Relaxed structures from a DFT study of the aqueous cleavage of the Si-N bond of Si(NHSiH3)2F-NHSiH3 (a cluster model of silicon nitride) by water (helped by H2PO4⁻); 3 further explicit waters

They can include metastable forms and fragments. Learned potentials proposed many of the starting structures.

The reactants' complex (1 F, 22 H, 3 N, 8 O, 1 P and 4 Si atoms, charge -1, singlet), relaxed in B3LYP-D4 in a continuum of water:
39
pbc="F F F"
F -1.029 1.708 -3.041
Si -0.59 1.079 -1.597
N 1.107 0.871 -1.744
Si 2.097 1.046 -3.158
N -0.934 2.111 -0.292
Si -2.313 2.119 0.765
N -1.553 -0.317 -1.48
Si -2.573 -1.078 -2.645
O 3.034 -1.81 1.029
O -1.377 -1.608 3.284
P -0.294 -1.388 2.27
O 1.013 -2.164 2.794
O 0.091 0.163 2.338
O -0.58 -1.802 0.847
O 2.306 0.82 0.98
O 1.338 -2.097 -1.02
O -2.543 0.494 4.553
H 1.612 0.962 -0.85
H 1.47 0.322 -4.29
H 3.429 0.462 -2.868
H 2.292 2.461 -3.574
H -0.246 2.842 -0.105
H -2.72 0.746 1.132
H -1.95 2.883 1.983
H -3.493 2.781 0.144
H -1.365 -0.871 -0.63
H -3.637 -0.156 -3.12
H -3.202 -2.255 -1.999
H -1.835 -1.544 -3.851
H 2.557 -2.01 0.178
H 3.871 -2.298 1.013
H 1.796 -2.098 2.182
H 0.885 0.435 1.797
H 2.872 1.458 1.439
H 2.776 -0.046 1.028
H 0.611 -2.059 -0.343
H 1.312 -1.202 -1.413
H -2.132 1.292 4.191
H -2.1 -0.251 4.073

The products' complex (1 F, 22 H, 3 N, 8 O, 1 P and 4 Si atoms, charge -1, singlet), relaxed in B3LYP-D4 in a continuum of water:
39
pbc="F F F"
F 1.771 2.221 1.427
Si 1.83 0.67 0.908
N 2.293 -0.321 2.231
Si 1.296 -1.451 3.081
N 3.049 0.753 -0.318
Si 3.776 -0.61 -1.12
N -1.676 -1.44 0.617
Si -2.808 -1.188 2.016
O 0.4 0.219 0.378
O -1.098 1.503 -2.642
P -1.203 -0.102 -2.739
O -2.398 -0.558 -1.919
O 0.134 -0.631 -2.046
O -1.17 -0.48 -4.183
O 1.699 2.327 -2.527
O -3.89 1.024 -0.341
O -1.366 2.208 -0.112
H 3.251 -0.231 2.571
H 2.074 -1.992 4.222
H 0.858 -2.581 2.219
H 0.057 -0.809 3.597
H 3.652 1.578 -0.255
H 3.987 -0.323 -2.561
H 2.852 -1.758 -0.972
H 5.093 -0.971 -0.532
H -0.797 -0.833 0.676
H -2.685 0.227 2.404
H -4.161 -1.544 1.552
H -2.343 -2.098 3.08
H -1.362 -2.415 0.533
H -0.744 1.487 0.176
H -2.075 -1.175 -0.324
H 0.279 -0.285 -1.096
H 2.068 1.755 -1.823
H 0.772 2.036 -2.621
H -3.433 0.476 -1.03
H -4.477 1.617 -0.831
H -1.233 1.851 -1.703
H -2.272 1.845 0.006

An intermediate (1 F, 22 H, 3 N, 8 O, 1 P and 4 Si atoms, charge -1, singlet), relaxed in B3LYP-D4 in a continuum of water:
39
pbc="F F F"
F -1.496 0.386 -1.666
Si -0.279 0.642 -0.463
N -1.243 1.861 0.327
Si -2.661 2.609 -0.347
N -0.438 -1.031 0.052
Si -1.832 -2.011 -0.327
N 0.891 1.086 -1.696
Si 0.471 1.352 -3.37
O 1.72 -1.981 2.774
O 2.965 -0.879 0.582
P 3.07 -1.725 -0.678
O 3.022 -0.74 -1.943
O 1.73 -2.599 -0.797
O 4.243 -2.628 -0.827
O 1.097 0.919 0.832
O 0.418 0.388 3.293
O -2.287 0.548 2.732
H -0.739 2.461 0.982
H -3.788 1.65 -0.434
H -3.047 3.704 0.58
H -2.452 3.202 -1.692
H -0.078 -1.213 0.99
H -1.732 -3.224 0.525
H -3.129 -1.353 -0.032
H -1.823 -2.435 -1.746
H 1.607 1.732 -1.356
H -0.6 2.354 -3.586
H 1.702 1.853 -4.035
H 0.076 0.079 -4.016
H 1.178 -2.718 2.455
H 2.192 -1.646 1.971
H 2.25 -0.108 -1.889
H 0.919 -2.062 -0.561
H 1.873 0.276 0.718
H 0.816 0.804 1.802
H -0.562 0.312 3.223
H 0.774 -0.531 3.234
H -2.794 -0.254 2.535
H -2.034 0.917 1.854

An intermediate (1 F, 22 H, 3 N, 8 O, 1 P and 4 Si atoms, charge -1, singlet), relaxed in B3LYP-D4 in a continuum of water:
39
pbc="F F F"
F 1.942 -1.514 -1.607
Si 1.074 -0.056 -1.29
N 1.173 0.391 -2.954
Si 1.998 -0.472 -4.206
N -0.278 -0.973 -0.651
Si -0.591 -2.632 -1.103
N 0.172 1.655 -0.823
Si 1.169 3.157 -0.813
O 2.257 0.445 -0.182
O -0.638 1.317 1.886
P 0.234 0.395 2.708
O 1.772 0.775 2.46
O 0.087 -1.096 2.117
O 0.017 0.334 4.185
O -2.878 0.351 0.722
O -2.564 -0.495 4.852
O -2.721 -1.89 2.366
H 0.709 1.24 -3.27
H 3.451 -0.635 -3.939
H 1.849 0.333 -5.447
H 1.438 -1.822 -4.47
H -1.147 -0.453 -0.509
H 0.307 -3.565 -0.384
H -0.465 -2.88 -2.561
H -1.99 -2.923 -0.703
H -0.654 1.772 -1.42
H 2.193 3.073 -1.871
H 0.254 4.29 -1.082
H 1.769 3.289 0.526
H 2.017 0.73 1.497
H 3.035 -0.132 -0.165
H -0.206 1.546 0.145
H 0.006 -1.1 1.116
H -3.608 0.977 0.831
H -2.102 0.766 1.182
H -2.755 -1.012 4.041
H -1.651 -0.165 4.687
H -1.745 -1.887 2.364
H -2.93 -1.137 1.766

An intermediate (1 F, 22 H, 3 N, 8 O, 1 P and 4 Si atoms, charge -1, singlet), relaxed in B3LYP-D4 in a continuum of water:
39
pbc="F F F"
F 2.716 0.074 0.922
Si 1.13 0.724 0.69
N -0.73 1.405 0.525
Si -1.462 2.195 1.967
N 1.775 2.326 0.601
Si 3.434 2.774 0.79
N 0.915 -0.252 -0.754
Si 2.229 -1.013 -1.61
O -1.353 -1.615 3.405
O -2.436 -0.726 -0.279
P -2.167 -2.181 0.044
O -0.584 -2.4 0.131
O -2.631 -3.11 -1.172
O -2.796 -2.736 1.287
O 0.612 0.081 2.161
O -1.357 -2.429 -3.415
O -1.57 0.174 -2.656
H -0.783 2.03 -0.289
H -2.467 3.163 1.469
H -0.417 2.908 2.724
H -2.119 1.152 2.773
H 1.149 3.105 0.414
H 4.33 2.195 -0.244
H 3.992 2.409 2.118
H 3.494 4.255 0.663
H 0.183 0.066 -1.394
H 2.764 -2.17 -0.854
H 3.35 -0.098 -1.938
H 1.66 -1.518 -2.888
H -0.748 -1.02 2.918
H -1.895 -2.037 2.701
H -0.038 -1.62 -0.191
H -2.16 -2.897 -2.034
H -1.343 0.598 0.269
H 1.327 -0.331 2.668
H -1.379 -1.449 -3.271
H -0.419 -2.668 -3.352
H -1.991 -0.103 -1.799
H -2.216 0.741 -3.101

An intermediate (1 F, 22 H, 3 N, 8 O, 1 P and 4 Si atoms, charge -1, singlet), relaxed in B3LYP-D4 in a continuum of water:
39
pbc="F F F"
F -1.454 0.976 -1.588
Si -0.28 0.93 -0.261
N -1.182 2.187 0.527
Si -2.665 2.884 -0.006
N -0.683 -0.762 -0.043
Si -1.412 -1.762 -1.255
N 0.984 1.322 -1.451
Si 0.634 1.945 -3.042
O 0.172 -0.684 3.25
O 3.027 -0.586 0.669
P 3.019 -1.626 -0.508
O 2.473 -0.909 -1.801
O 1.94 -2.719 -0.162
O 4.368 -2.19 -0.748
O 0.937 0.818 1.079
O 1.202 -2.993 2.288
O -2.46 -0.752 2.215
H -0.87 2.477 1.452
H -3.775 1.905 -0.153
H -3.082 3.864 1.036
H -2.556 3.624 -1.29
H -1.957 -0.69 1.364
H -1.292 -3.169 -0.786
H -2.856 -1.473 -1.429
H -0.763 -1.678 -2.589
H 1.803 1.769 -1.032
H -0.281 3.113 -3.059
H 1.933 2.394 -3.614
H 0.09 0.891 -3.929
H 0.8 -2.16 2.663
H 0.483 -0.081 2.531
H 1.842 -0.111 -1.672
H -0.062 -1.278 0.578
H 2.168 -0.039 0.842
H 1.282 1.674 1.373
H 0.503 -3.663 2.343
H 1.666 -2.818 0.819
H -0.795 -0.735 3.087
H -2.902 0.106 2.302

An intermediate (1 F, 22 H, 3 N, 8 O, 1 P and 4 Si atoms, charge -1, singlet), relaxed in B3LYP-D4 in a continuum of water:
39
pbc="F F F"
F -1.819 -0.498 2.132
Si -0.333 -0.074 1.405
N 0.589 -0.725 2.701
Si 2.303 -0.893 2.887
N -0.881 1.529 1.126
Si -2.422 2.189 1.553
N -0.698 -1.295 0.047
Si -0.46 -3.049 0.429
O -2.973 -0.429 -1.358
O -1.252 1.088 -2.725
P 0.255 1.191 -2.651
O 0.721 1.073 -4.214
O 0.91 -0.022 -1.939
O 0.791 2.502 -2.101
O 1.296 0.274 0.507
O 2.111 2.724 0.181
O 0.939 -2.514 -3.017
H 0.038 -1.049 3.494
H 3.028 0.402 2.828
H 2.519 -1.478 4.237
H 2.917 -1.804 1.89
H -0.272 2.167 0.619
H -3.559 1.514 0.873
H -2.412 3.61 1.121
H -2.689 2.149 3.013
H -0.151 -1.053 -0.805
H -1.167 -3.338 1.69
H 0.992 -3.271 0.542
H -1.041 -3.808 -0.696
H -3.515 0.177 -0.831
H -2.345 0.158 -1.866
H 1.682 1.153 -4.326
H -1.68 -1.117 -0.277
H 1.685 1.204 0.58
H 1.236 0.151 -0.529
H 1.67 2.688 -0.721
H 3.061 2.799 0.008
H 0.923 -1.588 -2.668
H 0.006 -2.741 -3.142
